Relaxed structures from a DFT study of these cases:
- HfCl4 adsorbed on a full inhibitor layer of benzaldehyde (bound by benzaldehyde → C7H5O* + ½ H2; 2.0 per nm²) on bare W(110)
- the reaction HfCl4 → HfCl3* + Cl* at a full inhibitor layer of benzaldehyde (bound by benzaldehyde → C7H5O* + ½ H2; 2.0 per nm²) on bare W(110)
- HfCl4 adsorbed on a full inhibitor layer of benzaldehyde (bound by benzaldehyde → C7H5O* + ½ H2; 2.0 per nm²), less one molecule per cell, on bare W(110)
- the reaction HfCl4 → HfCl3* + Cl* at a full inhibitor layer of benzaldehyde (bound by benzaldehyde → C7H5O* + ½ H2; 2.0 per nm²), less one molecule per cell, on bare W(110)

They can include metastable forms and reference structures, such as a clean host or a free molecule. Learned potentials proposed many of the starting structures, and made any amorphous part.

A slab (C21Cl4H15HfO3W84), relaxed in r2SCAN+rVV10 with the first 42 atoms held:
128
Lattice="12.9382 0 0 -5.9863 11.47 0 0 0 25" pbc="T T F"
W 3.862 0.273 6
W 11.586 0.819 6
W 6.373 1.365 6
W 1.159 1.912 6
W 8.883 2.458 6
W 3.669 3.004 6
W -1.545 3.55 6
W 6.179 4.096 6
W 0.965 4.643 6
W 8.69 5.189 6
W 3.476 5.735 6
W -1.738 6.281 6
W 5.986 6.827 6
W 0.772 7.374 6
W 8.497 7.92 6
W 3.283 8.466 6
W -1.931 9.012 6
W 5.793 9.558 6
W 0.579 10.104 6
W -4.635 10.651 6
W 3.09 11.197 6
W 0 0 8.235
W 7.724 0.546 8.235
W 2.51 1.092 8.235
W 10.235 1.639 8.235
W 5.021 2.185 8.235
W -0.193 2.731 8.235
W 7.531 3.277 8.235
W 2.317 3.823 8.235
W 10.042 4.37 8.235
W 4.828 4.916 8.235
W -0.386 5.462 8.235
W 7.338 6.008 8.235
W 2.124 6.554 8.235
W -3.09 7.101 8.235
W 4.635 7.647 8.235
W -0.579 8.193 8.235
W 7.145 8.739 8.235
W 1.931 9.285 8.235
W -3.283 9.832 8.235
W 4.441 10.378 8.235
W -0.772 10.924 8.235
W -1.76 6.291 10.448
W 0.764 7.36 10.439
W 8.504 7.924 10.447
W -1.912 9.008 10.444
W 5.807 9.544 10.428
W -4.66 10.645 10.442
W 3.857 0.282 10.456
W 11.589 0.803 10.451
W 6.384 1.388 10.489
W 1.155 1.925 10.478
W 8.881 2.454 10.47
W 3.681 3.028 10.494
W -1.539 3.559 10.472
W 6.161 4.076 10.492
W 0.968 4.658 10.496
W 8.667 5.17 10.479
W 3.469 5.727 10.478
W 5.98 6.813 10.492
W 3.284 8.472 10.472
W 0.597 10.106 10.474
W 3.107 11.21 10.492
W 2.56 1.067 12.58
W -0.167 2.657 12.635
W 7.313 5.986 12.573
W -3.152 7.059 12.611
W 1.852 9.273 12.64
W -3.287 9.803 12.596
W -0.742 10.976 12.603
W 7.772 0.554 12.715
W 10.369 1.692 12.668
W 5.005 2.158 12.723
W 2.293 3.832 12.738
W 10.044 4.377 12.698
W -0.44 5.498 12.692
W 2.086 6.689 12.68
W 4.618 7.645 12.685
W -0.655 8.22 12.709
W 7.118 8.7 12.736
W 4.478 10.351 12.661
W -5.933 11.412 12.707
W 7.555 3.247 12.785
W 4.773 4.915 12.798
C -1.63 9.489 14.228
C 0.754 4.651 14.264
C 3.228 11.067 14.255
O 0.829 3.269 14.382
O 1.956 10.509 14.36
C -3.941 8.574 14.513
C -3.661 11.023 14.581
C 9.192 0.987 14.718
C 1.996 5.27 14.729
C -3.032 9.688 14.705
O -0.852 10.614 14.68
H 2.959 0.412 14.836
C 7.922 1.7 14.789
C 4.575 6.517 14.82
C 3.36 7.316 14.834
H -3.486 7.585 14.762
C 10.417 1.713 14.891
C 10.357 3.152 14.868
C 9.098 3.857 14.878
C 3.202 4.466 14.86
C 2.064 6.699 14.891
C 7.563 8.7 14.859
C 7.019 10.05 14.893
C -5.093 11.226 14.854
C 7.854 3.124 14.992
C 4.496 5.081 15.009
H 7.073 1.148 15.151
H -1.703 3.685 15.214
H 5.472 6.988 15.201
H 3.426 8.336 15.196
H 11.278 1.214 15.311
H 3.092 3.467 15.257
H 9.104 4.867 15.27
H 1.225 7.222 15.328
H 6.033 10.147 15.333
Cl 4.862 1.908 15.351
H 0.625 0.595 15.49
H 7.062 3.516 15.615
H 5.236 4.591 15.626
H 7.154 7.975 15.554
Hf -0.816 11.105 16.648
Cl -0.374 8.875 17.217
Cl 6.942 0.618 17.807
Cl 3.216 0.009 17.855

A slab (C21Cl4H15HfO3W84), relaxed in r2SCAN+rVV10 with the first 42 atoms held:
128
Lattice="12.9382 0 0 -5.9863 11.47 0 0 0 25" pbc="T T F"
W 3.862 0.273 6
W 11.586 0.819 6
W 6.373 1.365 6
W 1.159 1.912 6
W 8.883 2.458 6
W 3.669 3.004 6
W -1.545 3.55 6
W 6.179 4.096 6
W 0.965 4.643 6
W 8.69 5.189 6
W 3.476 5.735 6
W -1.738 6.281 6
W 5.986 6.827 6
W 0.772 7.374 6
W 8.497 7.92 6
W 3.283 8.466 6
W -1.931 9.012 6
W 5.793 9.558 6
W 0.579 10.104 6
W -4.635 10.651 6
W 3.09 11.197 6
W 0 0 8.235
W 7.724 0.546 8.235
W 2.51 1.092 8.235
W 10.235 1.639 8.235
W 5.021 2.185 8.235
W -0.193 2.731 8.235
W 7.531 3.277 8.235
W 2.317 3.823 8.235
W 10.042 4.37 8.235
W 4.828 4.916 8.235
W -0.386 5.462 8.235
W 7.338 6.008 8.235
W 2.124 6.554 8.235
W -3.09 7.101 8.235
W 4.635 7.647 8.235
W -0.579 8.193 8.235
W 7.145 8.739 8.235
W 1.931 9.285 8.235
W -3.283 9.832 8.235
W 4.441 10.378 8.235
W -0.772 10.924 8.235
W -1.758 6.288 10.438
W 0.762 7.373 10.442
W -1.927 8.997 10.441
W 5.806 9.549 10.445
W -4.642 10.666 10.443
W 3.861 0.26 10.463
W 11.595 0.807 10.452
W 6.384 1.402 10.474
W 1.162 1.921 10.479
W 8.887 2.455 10.481
W 3.684 3.02 10.492
W -1.529 3.55 10.466
W 6.194 4.129 10.503
W 0.978 4.661 10.49
W 8.678 5.164 10.482
W 3.474 5.739 10.478
W 5.969 6.811 10.486
W 8.488 7.909 10.466
W 3.281 8.481 10.466
W 0.583 10.115 10.473
W 3.102 11.215 10.496
W 5.039 2.223 12.592
W -0.167 2.664 12.622
W -0.403 5.474 12.647
W -3.112 7.034 12.621
W 7.128 8.704 12.581
W 1.837 9.286 12.623
W -3.269 9.815 12.619
W -0.799 11.015 12.573
W 2.571 1.096 12.724
W 10.368 1.666 12.678
W 2.328 3.849 12.746
W 10.087 4.354 12.681
W 2.096 6.699 12.675
W 4.613 7.693 12.684
W -0.595 8.221 12.687
W 4.443 10.366 12.685
W -5.919 11.447 12.724
W 7.73 0.554 12.752
W 7.577 3.259 12.784
W 4.793 4.953 12.791
W 7.363 6.045 12.763
C 0.778 4.688 14.245
C -2.542 8.364 14.196
C 3.12 10.991 14.271
O 0.854 3.316 14.352
O 1.858 10.436 14.381
C -4.723 9.667 14.516
C -2.561 10.919 14.554
C 9.092 0.906 14.733
C 2.008 5.293 14.735
O -1.143 8.416 14.691
C -3.257 9.61 14.747
C 10.383 2.995 14.842
C 9.151 3.748 14.809
C 4.519 6.616 14.828
H 7.7 8.727 14.789
H -1.49 10.925 14.838
C 2.705 0.69 14.889
C 10.363 1.57 14.887
C 7.842 1.652 14.879
C 3.239 4.503 14.858
C 2.027 6.719 14.895
C 3.293 7.374 14.853
C -5.467 10.878 14.87
C 1.262 0.623 14.95
C 7.872 3.087 15.002
C 4.51 5.173 15.001
Cl 7.568 6.337 15.147
H -1.669 3.505 15.199
H 9.202 4.763 15.181
H 5.406 7.112 15.203
H 3.337 8.401 15.193
H 11.186 1.02 15.317
H 6.984 1.129 15.285
H 3.157 3.504 15.271
H 1.153 7.215 15.293
H 0.772 1.481 15.388
H 3.2 1.412 15.53
H 6.587 10.762 15.489
H 7.133 3.593 15.609
H 5.28 4.738 15.624
Hf -2.203 8.187 16.468
Cl -1.686 5.94 16.852
Cl -0.641 9.509 17.592
Cl -4.161 8.551 17.721

A slab (C21H15O3W84), relaxed in r2SCAN+rVV10 with the first 42 atoms held:
123
Lattice="12.9382 0 0 -5.9863 11.47 0 0 0 22.5" pbc="T T F"
W 3.862 0.273 6
W 11.586 0.819 6
W 6.373 1.365 6
W 1.159 1.912 6
W 8.883 2.458 6
W 3.669 3.004 6
W -1.545 3.55 6
W 6.179 4.096 6
W 0.965 4.643 6
W 8.69 5.189 6
W 3.476 5.735 6
W -1.738 6.281 6
W 5.986 6.827 6
W 0.772 7.374 6
W 8.497 7.92 6
W 3.283 8.466 6
W -1.931 9.012 6
W 5.793 9.558 6
W 0.579 10.104 6
W -4.635 10.651 6
W 3.09 11.197 6
W 0 0 8.235
W 7.724 0.546 8.235
W 2.51 1.092 8.235
W 10.235 1.639 8.235
W 5.021 2.185 8.235
W -0.193 2.731 8.235
W 7.531 3.277 8.235
W 2.317 3.823 8.235
W 10.042 4.37 8.235
W 4.828 4.916 8.235
W -0.386 5.462 8.235
W 7.338 6.008 8.235
W 2.124 6.554 8.235
W -3.09 7.101 8.235
W 4.635 7.647 8.235
W -0.579 8.193 8.235
W 7.145 8.739 8.235
W 1.931 9.285 8.235
W -3.283 9.832 8.235
W 4.441 10.378 8.235
W -0.772 10.924 8.235
W 11.594 0.82 10.448
W 6.18 4.098 10.448
W 0.774 7.375 10.439
W -4.645 10.672 10.441
W 3.863 0.257 10.453
W 6.386 1.396 10.454
W 1.151 1.935 10.489
W 8.89 2.457 10.485
W 3.68 3.016 10.469
W -1.542 3.556 10.491
W 0.97 4.653 10.488
W 8.672 5.176 10.492
W 3.475 5.736 10.478
W -1.761 6.291 10.459
W 5.975 6.808 10.488
W 8.499 7.929 10.458
W 3.286 8.471 10.497
W -1.92 8.991 10.453
W 5.806 9.545 10.452
W 0.594 10.105 10.494
W 3.099 11.205 10.494
W 10.298 1.635 12.638
W 5.04 2.22 12.558
W 7.371 6.055 12.595
W 2.086 6.615 12.638
W 7.142 8.692 12.616
W -3.286 9.832 12.598
W -0.796 11.014 12.591
W 0.075 0.013 12.696
W 7.64 0.617 12.707
W 2.58 1.113 12.736
W -0.178 2.739 12.654
W 2.427 3.804 12.7
W -0.435 5.553 12.654
W -3.128 7.074 12.695
W -0.585 8.256 12.741
W 1.909 9.3 12.669
W 4.551 10.389 12.683
W 7.545 3.28 12.787
W 10.062 4.387 12.772
W 4.817 4.936 12.772
W 4.643 7.695 12.757
O 0.978 3.683 14.229
C 0.956 5.12 14.219
O 2.26 10.758 14.226
C 3.536 11.436 14.235
C -2.534 8.376 14.3
C -4.711 9.677 14.518
O -1.194 8.384 14.635
C -2.577 10.875 14.627
H 7.689 8.723 14.739
C -3.266 9.59 14.734
C 9.376 1.312 14.778
C 7.998 1.857 14.764
C 3.365 4.735 14.759
C 2.195 5.653 14.768
C -5.466 10.905 14.834
C 1.271 0.656 14.912
C 2.719 0.681 14.897
C 10.481 2.209 14.902
C 2.393 7.059 14.916
H -1.501 10.863 14.876
C 7.772 3.268 15.01
C 10.238 3.651 15.027
C 4.701 5.272 14.986
C 8.913 4.137 15.061
C 4.845 6.704 15.1
C 3.751 7.571 15.076
H 7.225 1.202 15.161
H 3.193 3.751 15.19
H 0.79 1.528 15.34
H 11.425 1.814 15.26
H 1.56 7.664 15.255
H -1.915 4.274 15.435
H 8.755 5.164 15.37
H 5.805 7.089 15.421
H 3.876 8.59 15.42
H 6.573 10.809 15.435
H 3.215 1.416 15.52
H 6.882 3.561 15.548
H 5.394 4.666 15.554

A slab (C21H15O3W84), relaxed in r2SCAN+rVV10 with the first 42 atoms held:
123
Lattice="12.9382 0 0 -5.9863 11.47 0 0 0 22.5" pbc="T T F"
W 3.862 0.273 6
W 11.586 0.819 6
W 6.373 1.365 6
W 1.159 1.912 6
W 8.883 2.458 6
W 3.669 3.004 6
W -1.545 3.55 6
W 6.179 4.096 6
W 0.965 4.643 6
W 8.69 5.189 6
W 3.476 5.735 6
W -1.738 6.281 6
W 5.986 6.827 6
W 0.772 7.374 6
W 8.497 7.92 6
W 3.283 8.466 6
W -1.931 9.012 6
W 5.793 9.558 6
W 0.579 10.104 6
W -4.635 10.651 6
W 3.09 11.197 6
W 0 0 8.235
W 7.724 0.546 8.235
W 2.51 1.092 8.235
W 10.235 1.639 8.235
W 5.021 2.185 8.235
W -0.193 2.731 8.235
W 7.531 3.277 8.235
W 2.317 3.823 8.235
W 10.042 4.37 8.235
W 4.828 4.916 8.235
W -0.386 5.462 8.235
W 7.338 6.008 8.235
W 2.124 6.554 8.235
W -3.09 7.101 8.235
W 4.635 7.647 8.235
W -0.579 8.193 8.235
W 7.145 8.739 8.235
W 1.931 9.285 8.235
W -3.283 9.832 8.235
W 4.441 10.378 8.235
W -0.772 10.924 8.235
W 3.843 0.27 10.438
W 0.764 7.357 10.445
W 8.506 7.928 10.449
W 5.804 9.546 10.432
W -4.662 10.644 10.45
W 11.585 0.803 10.454
W 6.379 1.379 10.479
W 1.148 1.922 10.479
W 8.879 2.457 10.471
W 3.679 3.022 10.477
W -1.545 3.561 10.48
W 6.176 4.095 10.464
W 0.969 4.656 10.502
W 8.675 5.174 10.483
W 3.472 5.726 10.476
W -1.755 6.292 10.458
W 5.982 6.817 10.492
W 3.288 8.469 10.473
W -1.908 9.016 10.462
W 0.594 10.102 10.477
W 3.107 11.212 10.498
W 2.583 1.063 12.594
W 5.007 2.167 12.579
W -0.172 2.649 12.632
W 7.324 5.993 12.568
W -3.148 7.066 12.622
W 1.851 9.249 12.628
W -3.28 9.806 12.607
W 7.757 0.552 12.732
W 10.35 1.696 12.689
W 2.309 3.809 12.746
W 10.028 4.37 12.707
W -0.422 5.487 12.705
W 2.099 6.671 12.688
W 4.629 7.636 12.687
W -0.654 8.218 12.728
W 7.12 8.708 12.747
W 4.469 10.358 12.666
W -0.747 10.997 12.681
W -5.941 11.411 12.703
W 7.52 3.247 12.779
W 4.794 4.902 12.787
C 0.776 4.601 14.273
C -1.592 9.541 14.29
O 1.927 10.443 14.344
C 3.179 11.033 14.256
O 0.836 3.218 14.385
C -3.919 8.604 14.528
O -0.836 10.641 14.628
C -3.62 11.046 14.619
C 9.09 0.942 14.739
C 2.028 5.195 14.744
C -3.008 9.716 14.722
C 10.226 3.139 14.836
C 4.612 6.447 14.808
C 3.398 7.249 14.825
H -3.471 7.609 14.768
H 3.039 0.41 14.874
C 7.796 1.606 14.868
C 10.314 1.697 14.885
C 8.939 3.807 14.855
C 3.235 4.384 14.875
C 2.104 6.629 14.892
C 7.582 8.733 14.866
C 7.044 10.091 14.884
C -5.058 11.261 14.85
C 7.721 3.04 15.006
C 4.53 5.009 15
H 6.952 1.021 15.222
H -1.854 3.69 15.205
H 8.915 4.82 15.238
H 5.512 6.914 15.188
H 3.468 8.268 15.19
H 3.135 3.376 15.263
H 1.268 7.151 15.335
H 6.057 10.196 15.321
H 11.162 1.225 15.361
H 0.64 0.645 15.457
H 6.919 3.465 15.592
H 5.28 4.535 15.618
H 7.164 8.018 15.568

A slab (C21Cl4H15HfO3W84), relaxed in r2SCAN+rVV10 with the first 42 atoms held:
128
Lattice="12.9382 0 0 -5.9863 11.47 0 0 0 25" pbc="T T F"
W 3.862 0.273 6
W 11.586 0.819 6
W 6.373 1.365 6
W 1.159 1.912 6
W 8.883 2.458 6
W 3.669 3.004 6
W -1.545 3.55 6
W 6.179 4.096 6
W 0.965 4.643 6
W 8.69 5.189 6
W 3.476 5.735 6
W -1.738 6.281 6
W 5.986 6.827 6
W 0.772 7.374 6
W 8.497 7.92 6
W 3.283 8.466 6
W -1.931 9.012 6
W 5.793 9.558 6
W 0.579 10.104 6
W -4.635 10.651 6
W 3.09 11.197 6
W 0 0 8.235
W 7.724 0.546 8.235
W 2.51 1.092 8.235
W 10.235 1.639 8.235
W 5.021 2.185 8.235
W -0.193 2.731 8.235
W 7.531 3.277 8.235
W 2.317 3.823 8.235
W 10.042 4.37 8.235
W 4.828 4.916 8.235
W -0.386 5.462 8.235
W 7.338 6.008 8.235
W 2.124 6.554 8.235
W -3.09 7.101 8.235
W 4.635 7.647 8.235
W -0.579 8.193 8.235
W 7.145 8.739 8.235
W 1.931 9.285 8.235
W -3.283 9.832 8.235
W 4.441 10.378 8.235
W -0.772 10.924 8.235
W -1.76 6.291 10.446
W 0.765 7.357 10.431
W -1.916 9.009 10.445
W 5.804 9.549 10.429
W 3.86 0.287 10.465
W 11.588 0.803 10.452
W 6.388 1.38 10.48
W 1.156 1.926 10.48
W 8.879 2.451 10.476
W 3.675 3.023 10.49
W -1.541 3.559 10.472
W 6.159 4.07 10.498
W 0.966 4.658 10.491
W 8.668 5.174 10.478
W 3.469 5.725 10.474
W 5.982 6.818 10.491
W 8.503 7.929 10.452
W 3.287 8.472 10.468
W 0.594 10.107 10.471
W -4.66 10.647 10.453
W 3.109 11.212 10.492
W 2.544 1.052 12.616
W -0.173 2.66 12.634
W 7.314 5.991 12.57
W -3.154 7.059 12.611
W 1.846 9.254 12.605
W -3.258 9.809 12.606
W -0.718 10.966 12.603
W 7.777 0.544 12.735
W 10.37 1.694 12.674
W 5.004 2.157 12.746
W 2.279 3.833 12.724
W 10.039 4.379 12.694
W -0.437 5.491 12.689
W 2.094 6.682 12.684
W 4.625 7.647 12.682
W -0.643 8.193 12.703
W 4.443 10.353 12.672
W -5.932 11.412 12.694
W 7.551 3.252 12.777
W 4.773 4.911 12.779
W 7.123 8.725 12.754
C -1.578 9.437 14.231
C 0.762 4.656 14.265
C 3.2 11.047 14.271
O 0.829 3.273 14.38
C -3.912 8.572 14.516
O 1.901 10.46 14.465
C 9.145 0.966 14.727
C 2.016 5.261 14.723
C -2.968 9.652 14.715
O -0.734 10.492 14.717
C -3.52 11.006 14.665
C 7.882 1.688 14.819
C 3.211 4.448 14.845
C 4.62 6.472 14.811
C 3.416 7.285 14.808
H -3.491 7.565 14.756
C 7.091 10.129 14.825
C -4.952 11.27 14.84
C 10.385 1.686 14.885
C 10.338 3.125 14.853
C 9.083 3.84 14.859
C 2.112 6.685 14.882
C 7.593 8.745 14.857
H 3.158 0.323 14.973
C 7.836 3.119 14.989
C 4.511 5.044 14.991
Cl 4.831 1.948 15.12
H 6.991 1.195 15.191
H 3.1 3.443 15.226
H -1.72 3.649 15.206
H 9.096 4.853 15.245
H 5.523 6.932 15.193
H 3.501 8.3 15.176
H 11.223 1.18 15.341
H 6.121 10.266 15.29
H 1.285 7.197 15.352
H 0.762 0.649 15.459
H 7.044 3.529 15.6
H 5.253 4.522 15.579
H 7.17 8.078 15.602
Hf 0.664 10.181 16.228
Cl -0.411 8.252 16.973
Cl 2.785 9.71 17.209
Cl 6.047 0.337 17.762

A slab (C21Cl4H15HfO3W84), relaxed in r2SCAN+rVV10 with the first 42 atoms held:
128
Lattice="12.9382 0 0 -5.9863 11.47 0 0 0 25" pbc="T T F"
W 3.862 0.273 6
W 11.586 0.819 6
W 6.373 1.365 6
W 1.159 1.912 6
W 8.883 2.458 6
W 3.669 3.004 6
W -1.545 3.55 6
W 6.179 4.096 6
W 0.965 4.643 6
W 8.69 5.189 6
W 3.476 5.735 6
W -1.738 6.281 6
W 5.986 6.827 6
W 0.772 7.374 6
W 8.497 7.92 6
W 3.283 8.466 6
W -1.931 9.012 6
W 5.793 9.558 6
W 0.579 10.104 6
W -4.635 10.651 6
W 3.09 11.197 6
W 0 0 8.235
W 7.724 0.546 8.235
W 2.51 1.092 8.235
W 10.235 1.639 8.235
W 5.021 2.185 8.235
W -0.193 2.731 8.235
W 7.531 3.277 8.235
W 2.317 3.823 8.235
W 10.042 4.37 8.235
W 4.828 4.916 8.235
W -0.386 5.462 8.235
W 7.338 6.008 8.235
W 2.124 6.554 8.235
W -3.09 7.101 8.235
W 4.635 7.647 8.235
W -0.579 8.193 8.235
W 7.145 8.739 8.235
W 1.931 9.285 8.235
W -3.283 9.832 8.235
W 4.441 10.378 8.235
W -0.772 10.924 8.235
W 11.593 0.8 10.448
W -1.76 6.288 10.449
W 0.771 7.37 10.447
W 5.808 9.546 10.429
W 3.858 0.285 10.47
W 6.371 1.388 10.454
W 1.154 1.928 10.486
W 8.882 2.454 10.462
W 3.669 3.024 10.489
W -1.546 3.554 10.485
W 6.157 4.077 10.492
W 0.965 4.661 10.493
W 8.674 5.169 10.486
W 3.467 5.727 10.477
W 5.987 6.816 10.491
W 8.504 7.927 10.455
W 3.287 8.473 10.472
W -1.913 9.011 10.45
W 0.589 10.114 10.468
W -4.656 10.646 10.458
W 3.114 11.197 10.466
W 7.748 0.596 12.615
W 2.546 1.05 12.627
W -0.177 2.654 12.645
W 7.318 5.988 12.586
W -3.155 7.046 12.62
W -3.246 9.806 12.607
W -0.685 10.959 12.647
W 10.345 1.646 12.674
W 4.99 2.164 12.726
W 2.26 3.838 12.73
W 10.044 4.359 12.712
W -0.442 5.483 12.699
W 2.098 6.691 12.678
W 4.633 7.636 12.687
W -0.637 8.194 12.69
W 1.878 9.336 12.666
W 4.459 10.333 12.651
W -5.924 11.412 12.692
W 7.543 3.262 12.77
W 4.769 4.912 12.776
W 7.121 8.72 12.753
C -1.537 9.435 14.247
C 3.008 10.797 14.195
C 0.756 4.659 14.272
O 0.823 3.277 14.391
C -3.88 8.559 14.52
C 8.982 0.762 14.594
C 7.758 1.545 14.746
C 2.009 5.27 14.722
C -2.939 9.639 14.715
C -3.496 10.99 14.669
C 10.251 1.434 14.847
C 10.282 2.874 14.836
C 9.05 3.652 14.834
C 3.198 4.452 14.847
C 4.622 6.459 14.814
C 3.427 7.283 14.804
H -3.458 7.553 14.762
O 2.042 9.927 14.774
C 7.116 10.111 14.814
O -0.703 10.478 14.753
C -4.929 11.255 14.837
C 2.113 6.696 14.87
C 7.623 8.729 14.853
H 3.18 0.305 14.981
C 7.783 2.971 14.975
C 4.502 5.034 14.992
H 6.848 1.059 15.084
Cl 4.764 1.94 15.093
H 11.17 3.343 15.243
H 3.076 3.447 15.226
H 5.528 6.912 15.196
H 3.512 8.295 15.178
H 11.046 0.885 15.329
H 9.1 4.649 15.261
H 1.291 7.208 15.347
H 6.148 10.244 15.286
H 0.782 0.627 15.466
H 7.011 3.399 15.6
H 5.244 4.503 15.571
H 7.198 8.062 15.596
Hf 0.676 9.941 16.327
Cl -0.583 8.075 16.957
Cl 2.599 9.418 17.636
Cl 6.041 0.254 17.68

A slab (C21H15O3W84), relaxed in r2SCAN+rVV10 with the first 42 atoms held:
123
Lattice="12.9382 0 0 -5.9863 11.47 0 0 0 22.5" pbc="T T F"
W 3.862 0.273 6
W 11.586 0.819 6
W 6.373 1.365 6
W 1.159 1.912 6
W 8.883 2.458 6
W 3.669 3.004 6
W -1.545 3.55 6
W 6.179 4.096 6
W 0.965 4.643 6
W 8.69 5.189 6
W 3.476 5.735 6
W -1.738 6.281 6
W 5.986 6.827 6
W 0.772 7.374 6
W 8.497 7.92 6
W 3.283 8.466 6
W -1.931 9.012 6
W 5.793 9.558 6
W 0.579 10.104 6
W -4.635 10.651 6
W 3.09 11.197 6
W 0 0 8.235
W 7.724 0.546 8.235
W 2.51 1.092 8.235
W 10.235 1.639 8.235
W 5.021 2.185 8.235
W -0.193 2.731 8.235
W 7.531 3.277 8.235
W 2.317 3.823 8.235
W 10.042 4.37 8.235
W 4.828 4.916 8.235
W -0.386 5.462 8.235
W 7.338 6.008 8.235
W 2.124 6.554 8.235
W -3.09 7.101 8.235
W 4.635 7.647 8.235
W -0.579 8.193 8.235
W 7.145 8.739 8.235
W 1.931 9.285 8.235
W -3.283 9.832 8.235
W 4.441 10.378 8.235
W -0.772 10.924 8.235
W 3.839 0.27 10.439
W 11.587 0.799 10.448
W 6.365 1.382 10.45
W 5.807 9.543 10.434
W 1.145 1.925 10.483
W 8.881 2.457 10.457
W 3.675 3.023 10.475
W -1.549 3.557 10.493
W 6.177 4.099 10.457
W 0.968 4.661 10.505
W 8.684 5.17 10.489
W 3.472 5.728 10.479
W -1.753 6.291 10.465
W 5.989 6.815 10.49
W 0.774 7.377 10.472
W 8.51 7.926 10.454
W 3.289 8.469 10.483
W -1.903 9.016 10.465
W 0.587 10.104 10.459
W -4.659 10.643 10.451
W 3.105 11.19 10.476
W 7.732 0.589 12.612
W 2.583 1.061 12.601
W 4.993 2.166 12.561
W -0.18 2.642 12.642
W 7.333 5.984 12.582
W -3.146 7.053 12.635
W -3.273 9.806 12.605
W 10.323 1.655 12.685
W 2.291 3.813 12.75
W 10.033 4.35 12.724
W -0.423 5.486 12.719
W 2.108 6.679 12.696
W 4.645 7.623 12.689
W -0.639 8.227 12.73
W 7.119 8.705 12.748
W 4.463 10.341 12.651
W -0.718 10.995 12.683
W -5.931 11.415 12.698
W 7.518 3.261 12.757
W 4.798 4.888 12.774
W 1.88 9.315 12.753
C 3.048 10.742 14.24
C 0.778 4.611 14.283
C -1.574 9.558 14.3
O 0.826 3.226 14.392
C -3.899 8.604 14.532
C 8.934 0.714 14.624
O -0.842 10.67 14.639
C -3.613 11.048 14.613
C -2.995 9.72 14.722
O 2.138 9.849 14.707
C 7.678 1.436 14.802
C 10.186 1.44 14.843
C 10.165 2.887 14.824
C 2.038 5.193 14.751
C 4.658 6.373 14.805
C 3.469 7.209 14.805
H -3.45 7.61 14.777
C -5.052 11.26 14.847
H 3.045 0.413 14.868
C 8.898 3.607 14.854
C 3.225 4.355 14.874
C 2.151 6.628 14.888
C 7.6 8.731 14.865
C 7.055 10.085 14.883
C 7.664 2.871 14.987
C 4.536 4.943 14.992
H 6.804 0.876 15.127
H 11.033 3.384 15.243
H 5.571 6.817 15.182
H 3.552 8.227 15.169
H 10.996 0.931 15.345
H 3.103 3.347 15.253
H 8.906 4.602 15.284
H 6.069 10.185 15.324
H 1.347 7.181 15.353
H 0.644 0.639 15.457
H 6.868 3.308 15.573
H 5.284 4.44 15.588
H 7.179 8.013 15.562

A slab (C14Cl4H10HfO2W84), relaxed in r2SCAN+rVV10 with the first 42 atoms held:
115
Lattice="12.9382 0 0 -5.9863 11.47 0 0 0 25" pbc="T T F"
W 3.862 0.273 6
W 11.586 0.819 6
W 6.373 1.365 6
W 1.159 1.912 6
W 8.883 2.458 6
W 3.669 3.004 6
W -1.545 3.55 6
W 6.179 4.096 6
W 0.965 4.643 6
W 8.69 5.189 6
W 3.476 5.735 6
W -1.738 6.281 6
W 5.986 6.827 6
W 0.772 7.374 6
W 8.497 7.92 6
W 3.283 8.466 6
W -1.931 9.012 6
W 5.793 9.558 6
W 0.579 10.104 6
W -4.635 10.651 6
W 3.09 11.197 6
W 0 0 8.235
W 7.724 0.546 8.235
W 2.51 1.092 8.235
W 10.235 1.639 8.235
W 5.021 2.185 8.235
W -0.193 2.731 8.235
W 7.531 3.277 8.235
W 2.317 3.823 8.235
W 10.042 4.37 8.235
W 4.828 4.916 8.235
W -0.386 5.462 8.235
W 7.338 6.008 8.235
W 2.124 6.554 8.235
W -3.09 7.101 8.235
W 4.635 7.647 8.235
W -0.579 8.193 8.235
W 7.145 8.739 8.235
W 1.931 9.285 8.235
W -3.283 9.832 8.235
W 4.441 10.378 8.235
W -0.772 10.924 8.235
W 6.364 1.395 10.45
W 5.813 9.558 10.439
W -4.643 10.669 10.45
W 3.856 0.257 10.464
W 11.581 0.805 10.457
W 1.144 1.91 10.46
W 8.877 2.46 10.469
W 3.662 3.007 10.48
W -1.551 3.547 10.483
W 6.179 4.099 10.456
W 0.974 4.66 10.476
W 8.687 5.176 10.494
W 3.482 5.75 10.483
W -1.736 6.272 10.49
W 5.982 6.82 10.471
W 0.781 7.384 10.503
W 8.511 7.926 10.461
W 3.284 8.469 10.501
W -1.925 8.992 10.451
W 0.585 10.114 10.478
W 3.101 11.205 10.482
W 7.69 0.575 12.64
W 4.998 2.228 12.582
W -0.126 2.728 12.591
W 2.33 3.791 12.596
W 4.809 4.905 12.648
W 7.369 6.042 12.603
W 7.142 8.678 12.612
W -3.271 9.827 12.617
W -0.793 11.02 12.623
W 10.305 1.641 12.69
W 10.049 4.345 12.736
W -0.386 5.405 12.663
W 2.116 6.574 12.746
W -3.117 7.056 12.716
W 4.655 7.71 12.654
W -0.613 8.28 12.66
W 1.895 9.317 12.73
W 4.44 10.339 12.687
W -5.954 11.453 12.686
W 2.513 1.111 12.795
W 7.524 3.291 12.77
C 2.971 10.784 14.226
C -2.557 8.369 14.333
C -4.741 9.626 14.522
C 8.879 0.751 14.633
Cl 4.061 6.357 14.622
O -1.209 8.347 14.747
H 7.685 8.66 14.75
C -2.65 10.891 14.654
C 10.155 1.442 14.849
C 7.65 1.515 14.829
C 10.171 2.887 14.83
C 8.929 3.65 14.84
Cl 0.697 5.972 14.843
C -3.293 9.582 14.752
C -5.532 10.831 14.832
C 1.157 0.606 14.918
C 2.609 0.673 14.93
O 2.223 9.801 14.888
H -1.584 10.93 14.92
C 7.673 2.949 14.991
H 6.77 0.996 15.192
H 11.049 3.364 15.253
H 8.964 4.649 15.261
H 10.94 0.908 15.364
H 0.639 1.455 15.352
H 6.511 10.692 15.429
Hf 0.673 8.689 15.496
H 3.079 1.417 15.562
H 6.881 3.422 15.556
Cl -0.146 10.475 16.833
Cl 1.746 7.639 17.323
